Relaxed crystal structures

BaTe3 (P-421m), relaxed in optB86b-vdW:
{"group": "P-42_1m", "cell": {"a": 7.946, "c": 4.34}, "sites": [["Ba", "2a", 0, 0, 0], ["Te", "2c", 0, 0.5, 0.0829], ["Te", "4e", 0.1992, 0.6992, 0.5013]]}

CaTe3 (P21/m), relaxed in optB86b-vdW:
{"group": "P2_1/m", "cell": {"a": 4.401, "b": 4.264, "c": 13.67, "beta": 105.3}, "sites": [["Ca", "2e", 0.1937, 0.25, 0.3484], ["Te", "2e", 0.2544, 0.25, 0.5935], ["Te", "2e", 0.615, 0.25, 0.1297], ["Te", "2e", 0.1277, 0.75, 0.1498]]}

BiTe3 (R-3m), relaxed in optB86b-vdW:
{"group": "R-3m", "cell": {"a": 4.359, "c": 49.59}, "sites": [["Bi", "6c", 0, 0, 0.3751], ["Te", "3a", 0, 0, 0], ["Te", "6c", 0, 0, 0.2558], ["Te", "6c", 0, 0, 0.1307], ["Te", "3b", 0, 0, 0.5]]}

SbTe3 (R-3m), relaxed in optB86b-vdW:
{"group": "R-3m", "cell": {"a": 4.285, "c": 49.027}, "sites": [["Sb", "6c", 0, 0, 0.374], ["Te", "3a", 0, 0, 0], ["Te", "6c", 0, 0, 0.2573], ["Te", "6c", 0, 0, 0.1294], ["Te", "3b", 0, 0, 0.5]]}

AsTe3 (R-3m), relaxed in optB86b-vdW:
{"group": "R-3m", "cell": {"a": 4.139, "c": 48.151}, "sites": [["As", "6c", 0, 0, 0.3711], ["Te", "3a", 0, 0, 0], ["Te", "6c", 0, 0, 0.2626], ["Te", "6c", 0, 0, 0.1272], ["Te", "3b", 0, 0, 0.5]]}

LiTe3 (R-3m), relaxed in optB86b-vdW:
{"group": "R-3m", "cell": {"a": 4.404, "c": 19.766}, "sites": [["Li", "3a", 0, 0, 0], ["Te", "6c", 0, 0, 0.2625], ["Te", "3b", 0, 0, 0.5]]}

AgTe3 (R-3m), relaxed in optB86b-vdW:
{"group": "R-3m", "cell": {"a": 4.285, "c": 21.088}, "sites": [["Ag", "3a", 0, 0, 0], ["Te", "6c", 0, 0, 0.2604], ["Te", "3b", 0, 0, 0.5]]}

AgTe3 (Im-3m), relaxed in optB86b-vdW:
{"group": "Im-3m", "cell": {"a": 6.097}, "sites": [["Ag", "2a", 0, 0, 0], ["Te", "6b", 0, 0.5, 0.5]]}

SbTe3 (P-3m1), relaxed in optB86b-vdW:
{"group": "P-3m1", "cell": {"a": 4.255, "c": 16.884}, "sites": [["Sb", "2d", "1/3", "2/3", 0.119], ["Te", "1a", 0, 0, 0], ["Te", "2d", "2/3", "1/3", 0.2227], ["Te", "2d", "1/3", "2/3", 0.3914], ["Te", "1b", 0, 0, 0.5]]}
